Relaxed structures: In0.125Ga0.875As0.125Sb0.875/In0.125Al0.25Ga0.625As0.125Sb0.875 on GaSb(001)

Each layer is strained to the substrate's lattice, and an alloy is one quasirandom cell.

Bulk In0.125Al0.25Ga0.625As0.125Sb0.875, strained in its (001) plane (4 Al, 2 As, 10 Ga, 2 In and 14 Sb atoms), relaxed in r2SCAN+rVV10:
32
Lattice="8.6394 0 0 0 8.6394 0 0 0 12.2473" pbc="T T T"
Al 0.015 4.34 0.773
Ga 4.304 4.356 0.817
Al 0.026 8.618 0.753
Ga 4.281 8.6 0.794
Sb 2.16 4.343 2.328
Sb 6.479 4.335 2.302
Sb 6.485 8.61 2.323
Sb 2.143 8.604 2.352
Ga 2.182 2.167 3.815
Al 6.464 2.179 3.84
Ga 6.554 6.44 3.907
Ga 2.082 6.456 3.89
Sb 0.028 2.262 5.318
As 0.031 6.365 5.285
Sb 4.295 2.179 5.402
Sb 4.286 6.464 5.367
In 0.025 8.529 6.784
Al 0.126 4.439 6.866
Ga 4.288 8.621 6.87
Ga 4.205 4.345 6.951
Sb 6.491 4.424 8.307
As 2.151 4.353 8.395
Sb 6.405 8.538 8.391
Sb 2.228 -0.001 8.477
In 6.476 2.185 9.943
Ga 2.176 2.286 9.871
Ga 2.182 6.381 9.885
Ga 6.452 6.453 9.964
Sb 0.016 6.463 11.428
Sb 0.113 2.177 11.514
Sb 4.299 6.449 11.48
Sb 4.223 2.189 11.565

A superlattice of the two layers (7 Al, 6 As, 36 Ga, 5 In and 42 Sb atoms), relaxed in r2SCAN:
96
Lattice="8.6394 0 0 0 8.6394 0 0 0 36.6719" pbc="T T T"
Ga 8.634 4.414 0.655
Ga 4.322 4.314 0.766
In 0.08 8.559 0.758
Ga 4.222 0.001 0.872
Sb 2.13 4.33 2.233
Sb 6.506 4.334 2.258
As 2.215 8.638 2.329
Sb 6.414 8.634 2.349
Ga 2.137 2.084 3.729
Ga 2.176 6.561 3.702
Ga 6.506 2.181 3.819
Ga 6.468 6.464 3.829
Sb 4.301 2.159 5.281
Sb 0.042 6.496 5.274
Sb 4.278 6.481 5.288
Sb 0.02 2.141 5.362
Ga 4.279 4.325 6.794
Ga 0.04 4.364 6.845
Ga 4.296 8.632 6.817
Ga 0.018 8.591 6.877
Sb 6.443 4.419 8.302
Sb 6.451 8.532 8.333
Sb 2.196 4.337 8.394
Sb 2.182 8.623 8.417
Ga 2.185 2.176 9.899
In 6.458 2.159 9.918
Ga 2.262 6.464 9.974
Ga 6.344 6.471 9.984
Sb 8.637 6.409 11.384
Sb 0.105 2.229 11.479
As 4.286 6.491 11.464
Sb 4.216 2.142 11.552
Ga 4.29 4.437 12.907
Ga 0.023 4.348 13.007
Ga 4.216 8.521 12.991
In 0.114 8.608 13.085
Sb 6.448 4.336 14.463
Sb 2.191 4.358 14.515
Sb 6.369 8.609 14.535
As 2.288 8.594 14.574
Ga 2.237 2.065 15.943
Ga 6.42 2.165 15.999
Ga 6.46 6.46 16.042
Ga 2.194 6.567 16.007
Sb 0.015 2.125 17.436
Sb 0.014 6.503 17.516
Sb 4.319 2.137 17.599
Sb 4.32 6.487 17.577
Al 0.024 4.293 18.992
Al 8.621 0.016 19.068
Ga 4.305 4.332 19.079
Ga 4.343 8.609 19.15
Sb 2.153 4.313 20.583
Sb 6.496 4.322 20.56
Sb 2.141 8.63 20.624
Sb 6.505 8.616 20.696
Ga 2.184 2.17 22.117
Ga 2.077 6.452 22.139
Al 6.472 2.205 22.158
Ga 6.569 6.411 22.207
Sb 0.036 2.271 23.628
As 0.047 6.355 23.578
Sb 4.28 6.455 23.64
Sb 4.295 2.191 23.705
In 0.031 8.526 25.079
Al 0.135 4.442 25.172
Ga 4.286 8.617 25.157
Ga 4.2 4.356 25.253
Sb 6.492 4.427 26.605
As 2.153 4.357 26.7
Sb 6.405 8.538 26.684
Sb 2.231 0.002 26.781
In 6.476 2.186 28.247
Ga 2.18 2.296 28.181
Ga 2.182 6.38 28.19
Ga 6.455 6.455 28.262
Sb 0.017 6.458 29.734
Sb 0.115 2.19 29.824
Sb 4.3 6.444 29.78
Sb 4.223 2.199 29.879
Al 0.042 8.619 31.291
Ga 4.264 8.595 31.334
Al 0.005 4.348 31.352
Ga 4.31 4.367 31.391
Sb 6.485 8.61 32.817
Sb 6.474 4.345 32.903
Sb 2.16 4.362 32.903
Sb 2.141 8.596 32.918
Al 6.45 2.131 34.372
Ga 2.183 2.173 34.367
Ga 2.08 6.461 34.497
Ga 6.554 6.503 34.461
Sb 0.011 2.225 35.843
Sb 4.298 2.128 35.949
As 8.637 6.42 35.865
Sb 4.312 6.506 35.965
